Relaxed structures: P4/nmm PbBrF(001) on R-3m KHoS2(10-14)

2 cells of PbBrF(001) on 1 of KHoS2(10-14), with [100] along [1-210]; the film is strained by +3.2% and −4.2% in the plane and +1.1% along its normal. The learned potential PET-MAD placed the film on the substrate, for up to three pairs of terminations. DFT then relaxed up to 6 Å on each side of the interface, with the rest of the substrate held and the rest of the film rigid, and the same atoms of each slab alone.

The interface (12 Br, 12 F, 7 Ho, 7 K, 12 Pb and 14 S atoms), relaxed in r2SCAN+rVV10:
64
Lattice="3.9996 0 0 0 8.6145 0 0 0 56" pbc="T T F"
K 0.006 6.004 7.294
S 2.002 8.479 7.29
S 2.002 3.525 7.643
Ho 0 1.606 7.677
S 0.001 1.724 10.325
Ho 1.999 3.644 10.394
K 2.002 7.886 10.396
S 0 5.494 10.573
S 2 3.63 13.173
K 0 1.187 13.357
Ho 0 5.494 13.357
S 2 7.358 13.541
S 0 5.487 16.097
K 2 3.044 16.281
Ho 2 7.351 16.281
S 0 0.601 16.465
S 2 7.344 19.021
Ho 0 0.593 19.205
K 0 4.901 19.205
S 2 2.458 19.389
S 3.998 0.595 21.941
Ho 1.998 2.451 22.142
K 1.998 6.778 22.181
S 3.997 4.342 22.299
S 1.996 2.46 24.859
K 3.997 0.002 24.999
Ho 3.996 4.34 24.98
S 1.996 6.106 25.459
Br 3.991 3.926 27.898
Br 3.99 8.4 28.042
Pb 1.99 6.17 28.887
Pb 1.991 1.858 29.246
F 1.989 4.029 30.532
F 3.988 6.159 30.483
F 3.991 1.901 30.633
F 1.99 8.354 30.578
Pb 3.989 4.096 32.01
Pb 3.99 8.308 32.033
Br 1.989 1.888 33.23
Br 1.989 6.195 33.23
Br 3.986 4.04 35.508
Br 3.986 8.347 35.508
Pb 1.987 1.887 36.716
Pb 1.987 6.194 36.716
F 3.987 1.887 38.2
F 1.989 4.039 38.172
F 3.987 6.194 38.2
F 1.989 8.346 38.172
Pb 3.989 4.042 39.655
Pb 3.989 8.349 39.655
Br 1.989 1.888 40.864
Br 1.989 6.195 40.864
Br 3.986 4.04 43.141
Br 3.986 8.347 43.141
Pb 1.988 1.89 44.35
Pb 1.988 6.197 44.35
F 3.989 1.893 45.836
F 1.99 4.041 45.813
F 3.989 6.2 45.836
F 1.99 8.348 45.813
Pb 3.984 4.03 47.303
Pb 3.984 8.338 47.303
Br 1.989 1.894 48.588
Br 1.989 6.201 48.588

The strained slab of P4/nmm PbBrF(001) alone (12 Br, 12 F and 12 Pb atoms), relaxed in r2SCAN+rVV10:
36
Lattice="3.9996 0 0 0 8.6145 0 0 0 34.56" pbc="T T F"
Br 3.985 4.081 6.915
Br 3.985 8.392 6.915
Pb 1.982 1.915 8.19
Pb 1.983 6.222 8.188
F 1.984 4.081 9.639
F 1.984 8.388 9.637
F 3.982 1.925 9.66
F 3.984 6.23 9.659
Pb 3.983 4.078 11.114
Pb 3.983 8.384 11.113
Br 1.982 1.922 12.326
Br 1.982 6.229 12.326
Br 3.979 4.074 14.604
Br 3.979 8.381 14.604
Pb 1.98 1.921 15.812
Pb 1.98 6.228 15.812
F 3.98 1.921 17.295
F 1.982 4.073 17.268
F 3.98 6.228 17.295
F 1.982 8.38 17.268
Pb 3.982 4.076 18.751
Pb 3.982 8.383 18.751
Br 1.982 1.922 19.96
Br 1.982 6.229 19.96
Br 3.979 4.074 22.237
Br 3.979 8.381 22.237
Pb 1.981 1.924 23.446
Pb 1.981 6.231 23.446
F 3.982 1.927 24.932
F 1.983 4.075 24.909
F 3.982 6.234 24.932
F 1.983 8.383 24.909
Pb 3.977 4.064 26.399
Pb 3.977 8.371 26.399
Br 1.982 1.928 27.684
Br 1.982 6.235 27.684
